Relaxed structures from a DFT study of Ru substituting for Al at the asymmetric 35.4° grain boundary (1 -4 1)/(-11 -4 5) (Σ27) in CsCl-type RuAl

They can include metastable forms and reference structures, such as a clean host or a free molecule. Learned potentials proposed many of the starting structures, and made any amorphous part.

A form of the boundary (Al127Ru135), relaxed in r2SCAN:
262
Lattice="9.8936 0 0.0097 -4.4971 11.4477 -0.002 -3.51 3.7066 31.3521" pbc="T T T"
Al 0 0 0
Ru -1.365 7.626 0.015
Al 3.586 7.645 0.023
Al -0.88 2.74 0.68
Ru 4.066 2.755 0.692
Al 0.885 6.584 0.723
Ru 5.844 6.573 0.704
Ru -2.262 10.391 0.725
Al 2.7 10.386 0.697
Ru 1.37 1.687 1.407
Al 6.329 1.679 1.376
Al -1.797 5.53 1.426
Ru 3.146 5.514 1.404
Al -0.021 9.32 1.416
Ru 4.942 9.332 1.427
Al 3.594 0.624 2.118
Ru 8.566 0.616 2.104
Ru 0.468 4.454 2.097
Al 5.419 4.467 2.095
Al -2.716 8.273 2.135
Ru 2.228 8.274 2.138
Al 2.726 3.369 2.778
Ru 7.682 3.386 2.78
Al 4.488 7.225 2.818
Al -3.597 11.032 2.844
Ru 1.353 10.99 2.797
Ru -0.458 7.23 2.87
Al 0.024 2.308 3.47
Ru 4.982 2.303 3.458
Al 1.755 6.164 3.54
Ru -1.364 9.964 3.535
Al 3.576 9.968 3.536
Ru 6.755 6.182 3.564
Al 7.21 1.239 4.138
Al -0.893 5.101 4.192
Ru 4.053 5.105 4.184
Ru 2.213 1.285 4.32
Al 0.84 8.938 4.317
Ru 5.798 8.925 4.26
Al 6.32 4.022 4.79
Al 0.021 11.643 4.83
Ru 1.393 3.971 4.868
Ru 3.062 7.869 4.928
Al -1.862 7.921 4.992
Ru 4.944 11.675 4.97
Al 3.705 2.962 5.463
Ru -1.395 2.915 5.556
Al 5.314 6.865 5.636
Al -2.734 10.597 5.582
Ru 2.236 10.691 5.69
Ru 0.325 6.816 5.77
Al 2.66 5.775 6.204
Ru 5.926 1.925 6.322
Al 4.33 9.538 6.323
Ru -2.358 5.755 6.416
Ru -0.55 9.661 6.484
Ru 0.833 1.856 6.628
Al -0.005 4.521 6.702
Ru 5.115 4.619 6.883
Ru 3.261 0.915 6.951
Al 1.753 8.579 7.021
Al 8.295 0.887 7.116
Ru -3.425 8.583 7.208
Ru 2.456 3.61 7.514
Ru 7.259 3.614 7.803
Ru 3.873 7.386 7.754
Al -1.322 7.701 7.779
Al 0.968 11.101 7.793
Ru -3.937 10.962 7.859
Ru 4.64 2.53 8.435
Ru -0.703 5.61 8.663
Ru 3.313 10.357 8.734
Al 4.095 5.241 8.877
Ru 6.495 6.21 8.87
Ru 1.987 1.491 9.023
Al 0.392 3.425 8.982
Al -1.358 10.546 9.015
Al 6.77 1.399 9.186
Ru 0.427 8.544 9.205
Al 5.076 8.54 9.455
Al 1.543 6.206 9.679
Ru -0.862 1.653 9.995
Al -2.149 4.015 10.143
Ru 2.674 3.883 10.176
Ru -2.565 8.812 10.313
Al -3.966 11.057 10.417
Ru 0.91 11.129 10.356
Al 4.048 1.767 10.589
Al 2.398 8.887 10.65
Al -1.25 6.714 10.832
Ru 3.767 6.675 10.791
Ru 0.109 4.513 11.184
Al 4.997 4.46 11.248
Ru 6.346 2.312 11.406
Al 1.341 2.213 11.481
Ru -1.76 11.467 11.539
Al 3.192 11.524 11.517
Al -0.365 9.332 11.689
Ru 4.589 9.373 11.728
Ru 1.003 7.196 11.969
Al 5.963 7.208 11.955
Ru -2.643 5.024 12.309
Al 2.345 5.072 12.382
Al -1.272 2.779 12.494
Ru 3.624 2.83 12.697
Ru -4.483 12.017 12.742
Al 0.492 12.035 12.795
Al -3.086 9.826 12.911
Ru 1.863 9.878 12.932
Ru -1.731 7.691 13.127
Al 3.212 7.693 13.179
Al -0.367 5.539 13.469
Ru 4.589 5.539 13.489
Ru 0.958 3.308 13.741
Al 5.92 3.329 13.749
Al -2.223 12.492 13.91
Ru 2.752 12.565 13.911
Ru -0.847 10.332 14.102
Al 4.072 10.348 14.144
Al 0.511 8.177 14.323
Ru 5.453 8.177 14.344
Al -3.062 6.029 14.654
Ru 1.86 6.028 14.664
Ru -1.714 3.816 14.854
Al 3.214 3.873 14.95
Al -4.907 13.04 15.101
Ru 0.042 13.067 15.113
Ru -3.565 10.834 15.289
Al 1.401 10.846 15.284
Al -2.201 8.653 15.518
Ru 2.743 8.657 15.549
Ru -0.825 6.504 15.806
Al 4.119 6.508 15.837
Al 0.516 4.315 16.071
Ru 5.482 4.326 16.066
Ru 1.875 2.094 16.242
Al 6.824 2.121 16.254
Al -1.297 11.288 16.405
Ru 3.631 11.345 16.501
Ru 0.057 9.133 16.691
Al 4.979 9.131 16.701
Ru -3.536 6.984 17.011
Al 1.406 6.984 17.032
Al -2.155 4.813 17.211
Ru 2.764 4.829 17.253
Ru -0.835 2.596 17.444
Al 4.141 2.669 17.445
Al -4.003 11.832 17.606
Ru 0.959 11.853 17.613
Ru -2.672 9.621 17.866
Al 2.284 9.622 17.886
Al -1.295 7.468 18.176
Ru 3.648 7.47 18.228
Ru 0.054 5.283 18.422
Al 5.003 5.335 18.444
Al 1.425 3.126 18.56
Ru 6.401 3.144 18.612
Ru -1.707 12.331 18.658
Al 3.189 12.382 18.861
Al -0.428 10.089 18.972
Ru 4.561 10.137 19.046
Al -4.045 7.952 19.4
Ru 0.914 7.965 19.386
Ru -2.672 5.788 19.626
Al 2.282 5.829 19.665
Al -1.275 3.636 19.838
Ru 3.677 3.694 19.815
Ru -4.429 12.848 19.949
Al 0.576 12.948 19.873
Al -3.08 10.701 20.106
Ru 1.808 10.648 20.171
Al 3.167 8.447 20.523
Ru -1.85 8.486 20.564
Al -0.48 6.274 20.704
Al -2.13 13.394 20.765
Al 5.884 4.104 20.938
Ru 1.007 4.032 20.999
Ru 4.483 6.349 21.041
Al 4.066 11.145 21.211
Ru -0.757 11.278 21.179
Ru 2.779 13.508 21.359
Al 0.374 8.955 21.676
Al -3.158 6.621 21.9
Ru 1.491 6.617 22.15
Al -4.852 13.762 22.169
Al 3.275 4.615 22.339
Ru -0.069 13.67 22.331
Al 1.525 11.736 22.372
Ru -4.578 8.951 22.485
Al -2.178 9.92 22.478
Ru -1.395 4.804 22.621
Ru 2.62 9.551 22.692
Ru -2.723 12.631 22.92
Ru 5.854 4.199 23.496
Al 0.949 4.06 23.562
Al 3.239 7.459 23.576
Ru -1.956 7.775 23.601
Ru -5.342 11.547 23.552
Ru -0.539 11.551 23.841
Ru 5.342 6.578 24.147
Al -6.378 14.274 24.239
Al 0.164 6.582 24.334
Ru -1.343 14.246 24.404
Ru -3.198 10.542 24.472
Al 1.922 10.64 24.653
Ru 1.084 13.305 24.727
Ru 2.467 5.5 24.871
Ru 4.275 9.406 24.939
Al -2.413 5.623 25.032
Ru -4.009 13.235 25.033
Al -0.742 9.386 25.15
Ru 1.592 8.345 25.585
Ru -0.319 4.469 25.664
Al -3.397 8.296 25.719
Al 4.651 4.564 25.773
Ru 3.312 12.246 25.799
Al -1.788 12.199 25.891
Ru -3.027 3.486 26.385
Al 3.779 7.24 26.363
Ru -1.145 7.292 26.427
Al 1.897 3.518 26.525
Ru 0.524 11.19 26.487
Al -4.402 11.138 26.564
Al 1.077 6.222 27.038
Ru -0.296 13.876 27.034
Ru -3.881 6.236 27.094
Ru -2.136 10.055 27.17
Al 2.81 10.06 27.162
Al -5.293 13.922 27.217
Al -1.659 5.193 27.819
Ru 3.281 5.197 27.82
Ru -4.837 8.979 27.791
Al 0.162 8.997 27.815
Ru -3.065 12.858 27.897
Al 1.893 12.853 27.884
Al 5.514 4.129 28.51
Al -2.571 7.936 28.537
Ru 2.376 7.931 28.485
Ru 0.564 4.171 28.558
Ru -5.764 11.774 28.575
Al -0.809 11.792 28.576
Ru -0.311 6.887 29.216
Al 4.634 6.888 29.22
Al -1.677 14.537 29.237
Al -3.502 10.694 29.26
Ru 1.449 10.707 29.258
Ru -6.649 14.545 29.251
Ru -3.024 5.829 29.928
Al 1.939 5.841 29.939
Al 3.714 9.631 29.928
Ru 0.548 13.474 29.948
Ru -1.229 9.647 29.951
Al -4.411 13.482 29.979
Ru 4.179 4.77 30.63
Al 1.032 8.577 30.632
Al -0.783 4.775 30.657
Ru -3.927 8.588 30.651
Ru -2.149 12.406 30.663
Al 2.797 12.421 30.675
Al -1.669 7.516 31.332
Ru 3.282 7.534 31.339
Ru 1.437 3.707 31.352

A form of the boundary (Al127Ru135), relaxed in r2SCAN:
262
Lattice="9.8936 0 0.0061 -4.4971 11.4477 0.0005 -2.2472 0.3753 31.2387" pbc="T T T"
Al 0 0 0
Ru 4.947 0 0
Ru -1.363 7.638 0.029
Al 3.585 7.648 0.032
Al -0.882 2.727 0.666
Ru 4.069 2.748 0.671
Al 0.896 6.581 0.696
Ru 5.844 6.585 0.728
Ru -2.254 10.394 0.731
Al 2.693 10.395 0.718
Ru 1.356 1.677 1.375
Al 6.309 1.668 1.382
Al -1.797 5.518 1.399
Ru 3.136 5.518 1.407
Al -0.015 9.343 1.43
Ru 4.931 9.329 1.464
Al 3.618 0.634 2.094
Ru 8.544 0.609 2.125
Ru 0.463 4.452 2.061
Al 5.405 4.457 2.086
Ru 2.242 8.288 2.146
Al -2.714 8.31 2.158
Al 2.727 3.338 2.741
Ru 7.653 3.38 2.754
Ru -0.444 7.229 2.811
Al -3.619 10.991 2.845
Ru 1.353 10.994 2.841
Al 4.471 7.232 2.852
Al 0.02 2.294 3.446
Ru 4.983 2.318 3.482
Al 1.778 6.223 3.53
Ru 6.744 6.201 3.517
Ru -1.337 9.99 3.566
Al 3.573 9.968 3.618
Al -0.933 5.114 4.129
Ru 2.257 1.206 4.192
Al 7.181 1.194 4.206
Ru 3.999 5.087 4.154
Al 0.891 8.91 4.288
Ru 5.801 8.887 4.365
Ru 1.362 4.06 4.754
Al 6.299 4.128 4.803
Al 4.535 0.195 4.927
Al -1.787 7.965 4.869
Ru 9.437 0.194 5.009
Ru 3.105 7.872 5.03
Al 3.567 2.91 5.468
Ru -1.402 2.975 5.458
Al 5.243 6.711 5.579
Ru 0.325 6.776 5.667
Al -2.751 10.525 5.671
Ru 2.153 10.568 5.902
Al 0.9 2.001 6.117
Ru 5.84 2.005 6.254
Al 2.669 5.74 6.312
Ru -2.188 6.085 6.423
Al 4.476 9.562 6.496
Ru -0.394 9.56 6.593
Al 0.022 4.563 6.697
Al 8.044 0.913 6.934
Ru 4.902 4.6 6.87
Ru 3.102 0.662 7.007
Al 1.713 8.134 7.108
Ru -3.317 8.124 7.225
Al 7.315 3.958 7.359
Ru 2.252 3.6 7.513
Ru 4.031 7.464 8.148
Ru 5.61 0.366 8.224
Ru 0.688 0.559 8.16
Al 4.331 2.573 8.202
Ru -0.6 2.693 8.234
Al -0.945 7.654 8.362
Ru 2.659 9.947 8.443
Ru -2.333 9.961 8.388
Ru 0.259 5.508 8.897
Al 5.294 5.366 9.079
Ru 6.486 3.002 9.276
Ru 4.832 10.214 9.438
Ru 2.871 0.993 9.506
Al 7.911 0.951 9.585
Al 1.445 3.15 9.613
Al -0.161 10.223 9.635
Ru 1.261 8.088 9.665
Al -3.782 7.997 9.822
Ru -2.299 5.834 9.879
Al 2.53 5.841 9.982
Ru 3.813 3.649 10.382
Al -1.117 3.667 10.468
Ru 0.233 1.365 10.677
Al 5.175 1.433 10.7
Ru 2.041 10.703 10.823
Ru -1.52 8.545 10.877
Al 3.421 8.505 10.925
Al -2.859 10.71 10.892
Ru 4.739 6.37 11.202
Al -0.209 6.4 11.287
Al 6.117 4.202 11.512
Ru 1.126 4.251 11.646
Ru 7.436 1.957 11.83
Al 2.482 1.998 11.882
Ru -0.643 11.222 11.997
Al 4.282 11.193 12.031
Ru -4.26 9.036 12.124
Al 0.675 9.013 12.167
Al -2.884 6.863 12.331
Ru 2.054 6.868 12.371
Ru -1.571 4.697 12.703
Al 3.413 4.695 12.698
Al -0.217 2.503 12.993
Ru 4.744 2.51 12.958
Ru 1.128 0.287 13.206
Al 6.071 0.299 13.224
Al -2.025 9.52 13.328
Ru 2.915 9.538 13.336
Ru -0.681 7.377 13.595
Al 4.28 7.365 13.584
Ru 5.651 5.207 13.837
Al 0.668 5.218 13.917
Ru 2.034 3.014 14.15
Al 6.981 3.009 14.145
Al 3.393 0.802 14.342
Ru 8.333 0.795 14.368
Al -4.724 10.014 14.523
Ru 0.212 10.027 14.551
Ru -3.363 7.842 14.746
Al 1.584 7.835 14.744
Al -2.009 5.671 15.047
Ru 2.939 5.666 15.015
Ru -0.663 3.488 15.302
Al 4.309 3.507 15.281
Al 0.699 1.307 15.542
Ru 5.63 1.303 15.536
Ru -2.481 10.52 15.709
Al 2.451 10.516 15.703
Ru 3.812 8.335 15.944
Al -1.16 8.316 15.964
Ru 0.211 6.157 16.23
Al 5.159 6.152 16.198
Al 1.565 3.988 16.501
Ru 6.513 3.981 16.499
Ru 2.938 1.796 16.695
Al 7.873 1.809 16.722
Ru -5.184 11.028 16.877
Al -0.243 11.021 16.903
Al -3.831 8.814 17.1
Ru 1.115 8.809 17.096
Al 2.482 6.605 17.328
Ru -2.501 6.616 17.408
Ru 3.83 4.446 17.65
Al -1.131 4.458 17.661
Ru 0.234 2.285 17.909
Al 5.174 2.303 17.917
Al -2.921 11.524 18.021
Ru 2.022 11.536 18.039
Ru -1.595 9.313 18.287
Al 3.367 9.32 18.252
Al -0.263 7.128 18.547
Ru 4.72 7.126 18.542
Ru 1.095 4.955 18.874
Al 6.033 4.96 18.914
Al 2.475 2.81 19.078
Ru 7.409 2.787 19.121
Al -1.132 0.63 19.215
Ru 3.792 0.601 19.248
Al 0.667 9.825 19.363
Ru -4.287 9.866 19.415
Ru 2.023 7.572 19.599
Al -2.968 7.621 19.734
Al 3.358 5.423 19.959
Ru -1.59 5.453 20.043
Al -0.272 3.318 20.32
Ru 1.108 1.12 20.423
Al 6.008 1.113 20.354
Ru 4.669 3.278 20.369
Al -2.026 10.39 20.546
Ru 2.916 10.458 20.568
Al 4.266 8.156 20.778
Ru -0.664 8.174 20.863
Al 0.619 5.982 21.263
Al 6.931 3.826 21.423
Ru 5.449 5.989 21.366
Al 3.31 1.6 21.611
Ru 1.888 3.735 21.58
Al 1.704 8.673 21.632
Ru 0.278 10.83 21.74
Al -4.761 10.872 21.66
Ru -1.683 1.609 21.808
Ru -3.337 8.821 21.97
Al -2.144 6.457 22.166
Ru 2.89 6.315 22.348
Ru 0.49 1.876 22.802
Ru 5.482 1.862 22.857
Al 4.094 4.169 22.883
Ru 3.75 9.13 23.011
Al -1.182 9.25 23.043
Ru -2.461 11.457 23.022
Ru -0.881 4.359 23.097
Ru 2.461 11.264 23.085
Ru 0.897 8.223 23.732
Al -4.166 7.865 23.887
Ru 6.467 3.699 24.021
Al 1.436 3.689 24.137
Ru 0.047 11.161 24.238
Al -4.895 10.909 24.311
Ru -1.753 7.223 24.376
Al 3.127 7.26 24.548
Al -1.327 2.261 24.749
Ru 3.544 2.263 24.652
Ru 5.338 5.738 24.822
Al 0.481 6.083 24.934
Ru -2.691 9.818 24.991
Al 2.249 9.822 25.128
Ru 0.997 1.255 25.344
Al 5.9 1.298 25.575
Ru 2.825 5.047 25.578
Al -2.094 5.112 25.666
Ru 4.552 8.848 25.787
Al -0.418 8.913 25.778
Ru 0.044 3.951 26.215
Ru -6.288 11.629 26.236
Al -1.386 11.628 26.318
Al 4.936 3.858 26.376
Al -3.15 7.695 26.442
Ru 1.788 7.763 26.491
Ru -2.652 2.936 26.88
Al 2.258 2.913 26.957
Al -4.031 10.629 27.039
Ru -0.85 6.736 27.091
Al 4.083 6.709 27.116
Ru 0.893 10.617 27.053
Al -0.423 1.855 27.627
Ru 4.486 1.833 27.679
Ru -3.595 5.622 27.728
Al 1.371 5.6 27.715
Ru -1.834 9.504 27.763
Al 3.13 9.529 27.799
Ru 1.796 0.829 28.404
Al 6.768 0.832 28.4
Al -1.322 4.591 28.393
Ru 3.594 4.594 28.434
Ru -4.503 8.443 28.491
Al 0.422 8.485 28.504
Ru 0.907 3.535 29.1
Al 5.863 3.513 29.087
Ru -5.395 11.214 29.12
Al -2.256 7.366 29.16
Ru 2.686 7.371 29.185
Al -0.469 11.189 29.152
Ru -1.782 2.494 29.781
Al 3.164 2.48 29.815
Ru 0.013 6.305 29.838
Al 4.947 6.305 29.846
Ru 1.794 10.146 29.87
Al -3.16 10.155 29.863
Al 0.457 1.428 30.528
Ru 5.404 1.429 30.515
Ru -2.695 5.238 30.517
Al 2.253 5.242 30.549
Ru -0.919 9.075 30.574
Al 4.031 9.096 30.579
Al -0.436 4.175 31.214
Ru 4.513 4.185 31.216

A form of the boundary (Al129Ru137), relaxed in r2SCAN:
266
Lattice="9.8936 0 0.0003 -4.4971 11.4477 -0.0008 -4.8471 3.4044 31.6981" pbc="T T T"
Al 0 0 0
Ru 4.947 0 0
Ru -1.359 7.639 0.003
Al 3.588 7.658 0.015
Al -0.893 2.728 0.696
Ru 4.062 2.746 0.703
Al 0.9 6.58 0.706
Ru 5.844 6.576 0.699
Ru -2.258 10.398 0.715
Al 2.697 10.394 0.709
Ru 1.355 1.686 1.419
Al 6.31 1.681 1.402
Al -1.798 5.501 1.404
Ru 3.167 5.509 1.384
Al -0.003 9.35 1.409
Ru 4.94 9.346 1.431
Al 3.595 0.632 2.117
Ru 8.542 0.627 2.146
Ru 0.457 4.428 2.077
Al 5.415 4.425 2.094
Al -2.712 8.286 2.117
Ru 2.239 8.286 2.121
Al 2.716 3.383 2.79
Ru 7.657 3.351 2.82
Ru -0.445 7.224 2.781
Al 4.502 7.23 2.806
Ru 1.355 11.037 2.839
Al -3.611 11.054 2.859
Al 1.821 6.108 3.445
Al -0.008 2.293 3.53
Ru 4.954 2.284 3.53
Ru 6.748 6.145 3.486
Ru -1.349 9.982 3.518
Al 3.578 10.003 3.573
Al -0.885 5.048 4.135
Ru 4.077 5.077 4.18
Al 0.884 8.991 4.249
Ru 5.838 8.97 4.247
Ru 2.262 1.289 4.262
Al 7.184 1.26 4.292
Al 6.281 3.94 4.867
Ru 1.345 3.964 4.884
Al -1.85 7.883 4.853
Ru 3.101 7.865 4.872
Al -0.017 11.645 4.973
Ru -4.989 11.674 5.087
Ru 0.441 6.816 5.452
Al 5.388 6.891 5.517
Al 3.629 2.944 5.589
Al -2.691 10.721 5.585
Ru -1.403 2.96 5.735
Ru 2.202 10.66 5.773
Al 2.664 5.698 6.14
Ru -2.293 5.676 6.172
Al 4.343 9.498 6.316
Al 0.872 1.865 6.37
Ru -0.583 9.535 6.378
Ru 5.759 1.891 6.572
Al -0.011 4.749 6.804
Ru 4.975 4.721 6.896
Al 1.756 8.486 7.017
Al 8.107 0.926 7.249
Ru -3.101 8.86 7.174
Ru 3.248 0.896 7.293
Al -0.866 7.329 7.399
Ru 3.995 7.368 7.601
Ru 2.249 3.483 7.676
Ru 7.088 3.647 7.821
Al 0.782 10.865 7.845
Ru -4.174 10.939 7.944
Al -3.494 6.679 8.023
Ru 1.376 6.289 8.19
Ru 4.675 3.122 8.856
Ru -0.084 3.421 8.898
Al 3.512 5.333 8.882
Ru -1.459 5.501 8.926
Ru 3.091 10.38 8.888
Ru 1.344 1.369 9.079
Al -1.828 10.49 9.069
Al 6.262 1.27 9.265
Ru -0.708 8.307 9.588
Al 4.472 8.302 9.729
Ru 5.613 5.873 10.015
Ru -1.39 1.66 10.131
Ru 2.031 3.838 10.213
Al 7.028 3.787 10.308
Al 0.587 6.037 10.312
Al 3.469 1.619 10.417
Ru 0.34 10.905 10.378
Al -4.668 10.881 10.525
Ru -3.154 8.696 10.597
Al 1.644 8.715 10.641
Ru 2.977 6.527 11.012
Al -1.986 6.499 11.167
Ru -0.613 4.243 11.37
Al 4.332 4.25 11.385
Ru 5.695 2.094 11.534
Al 0.745 2.105 11.576
Ru -2.408 11.39 11.599
Al 2.555 11.377 11.621
Ru 3.867 9.231 11.891
Al -1.057 9.272 11.979
Al 5.254 7.067 12.219
Ru 0.267 7.12 12.334
Ru 6.588 4.811 12.541
Al 1.641 4.867 12.552
Al -1.967 2.586 12.702
Ru 2.971 2.63 12.708
Ru -5.129 11.884 12.85
Al -0.183 11.873 12.879
Al -3.76 9.708 13.044
Ru 1.202 9.728 13.072
Al 2.558 7.537 13.37
Ru -2.426 7.553 13.396
Ru 3.89 5.354 13.635
Al -1.076 5.363 13.693
Ru 0.268 3.146 13.897
Al 5.212 3.136 13.904
Al -2.891 12.378 14.046
Ru 2.073 12.391 14.073
Ru -1.543 10.231 14.294
Al 3.426 10.216 14.288
Ru 4.783 8.049 14.532
Al -0.187 8.061 14.603
Al -3.773 5.849 14.832
Ru 1.176 5.845 14.814
Al 2.541 3.663 15.043
Ru -2.417 3.632 15.056
Al -5.562 12.886 15.256
Ru -0.646 12.892 15.263
Al 0.722 10.694 15.448
Ru -4.22 10.7 15.455
Al -2.882 8.514 15.736
Ru 2.086 8.522 15.7
Ru -1.536 6.33 15.998
Al 3.432 6.338 15.962
Al -0.173 4.158 16.25
Ru 4.769 4.152 16.242
Ru 1.195 1.96 16.434
Al 6.111 1.966 16.442
Ru 2.966 11.22 16.642
Al -1.992 11.189 16.655
Ru -0.627 9.007 16.884
Al 4.322 9.003 16.866
Al 0.736 6.791 17.094
Ru -4.234 6.803 17.166
Al -2.876 4.636 17.409
Ru 2.092 4.622 17.403
Ru -1.524 2.461 17.625
Al 3.44 2.475 17.652
Al -4.662 11.716 17.793
Ru 0.282 11.706 17.801
Al 1.625 9.49 18.005
Ru -3.341 9.498 18.063
Al -2.009 7.315 18.328
Ru 2.975 7.299 18.301
Ru -0.653 5.124 18.625
Al 4.309 5.144 18.654
Al 0.732 2.98 18.819
Ru 5.678 2.968 18.847
Ru -2.422 12.223 18.989
Al 2.517 12.266 18.996
Al -1.092 9.985 19.145
Ru -6.038 10.041 19.157
Ru 0.282 7.732 19.363
Al -4.704 7.785 19.478
Al 1.606 5.58 19.718
Ru -3.317 5.621 19.806
Al -2.006 3.476 20.077
Ru 2.958 3.462 20.099
Al -0.196 12.748 20.121
Ru -5.145 12.758 20.163
Al -3.782 10.602 20.313
Ru 1.162 10.609 20.328
Al 2.535 8.353 20.531
Ru -2.428 8.325 20.686
Al -1.095 6.137 21.057
Ru 3.704 6.156 21.1
Al 5.217 3.971 21.173
Ru 0.21 3.947 21.319
Al -2.92 13.233 21.28
Al -0.037 8.815 21.386
Al -6.478 11.065 21.389
Ru -1.482 11.014 21.485
Ru 1.939 13.192 21.567
Ru -5.064 8.979 21.682
Al -3.923 6.551 21.969
Ru 1.257 6.545 22.11
Al -5.712 13.582 22.433
Al 2.377 4.362 22.628
Ru -0.795 13.483 22.619
Ru -2.542 4.472 22.809
Ru 2.009 9.351 22.772
Al -2.962 9.519 22.815
Ru 0.633 11.431 22.8
Ru -4.126 11.73 22.841
Ru -0.827 8.563 23.508
Al 4.044 8.173 23.674
Ru 4.724 3.913 23.753
Al -0.232 3.987 23.853
Ru -6.538 11.205 23.877
Ru -1.699 11.369 24.022
Ru -3.445 7.484 24.097
Al 1.416 7.523 24.298
Al -7.558 13.926 24.449
Ru -2.699 13.956 24.404
Ru 3.65 5.992 24.524
Al -1.207 6.366 24.68
Ru -4.426 10.131 24.801
Al 0.56 10.103 24.894
Ru -5.209 12.961 25.125
Ru 1.132 5.318 25.32
Al -0.322 12.987 25.328
Al -3.794 5.354 25.381
Ru 2.842 9.176 25.526
Al -2.115 9.154 25.558
Ru -1.652 4.192 25.924
Ru 1.953 11.892 25.962
Al 3.24 4.131 26.113
Al -3.079 11.908 26.109
Al -4.838 7.961 26.181
Ru 0.108 8.037 26.245
Ru 5.538 3.178 26.61
Al 0.566 3.208 26.724
Ru -2.552 6.987 26.826
Al 2.399 6.969 26.845
Al -5.731 10.912 26.831
Ru -0.795 10.888 26.813
Al -0.334 5.861 27.449
Al -6.634 13.592 27.406
Ru -1.712 13.563 27.435
Ru -5.288 5.882 27.451
Ru -3.527 9.775 27.517
Al 1.435 9.804 27.562
Al -3.029 4.849 28.124
Ru 1.899 4.87 28.179
Ru -6.199 8.707 28.211
Ru -4.405 12.568 28.168
Al 0.557 12.559 28.168
Al -1.271 8.744 28.252
Al 4.161 3.798 28.839
Ru -0.805 3.815 28.859
Al -3.952 7.622 28.892
Ru 0.994 7.629 28.917
Ru -7.107 11.501 28.878
Al -2.166 11.469 28.907
Ru -1.69 6.567 29.577
Al 3.262 6.566 29.581
Al -4.865 10.427 29.603
Ru 0.092 10.424 29.62
Ru -7.993 14.225 29.551
Al -3.046 14.221 29.58
Ru -4.391 5.506 30.267
Al 0.552 5.503 30.289
Ru -2.617 9.343 30.314
Al 2.347 9.352 30.294
Al -5.761 13.171 30.296
Ru -0.805 13.166 30.279
Al -2.148 4.458 30.989
Ru 2.808 4.455 30.983
Ru -5.295 8.276 30.998
Al -0.35 8.273 30.992
Ru -3.512 12.107 30.994
Al 1.442 12.124 31.002
Al -3.038 7.194 31.683
Ru 1.908 7.213 31.695
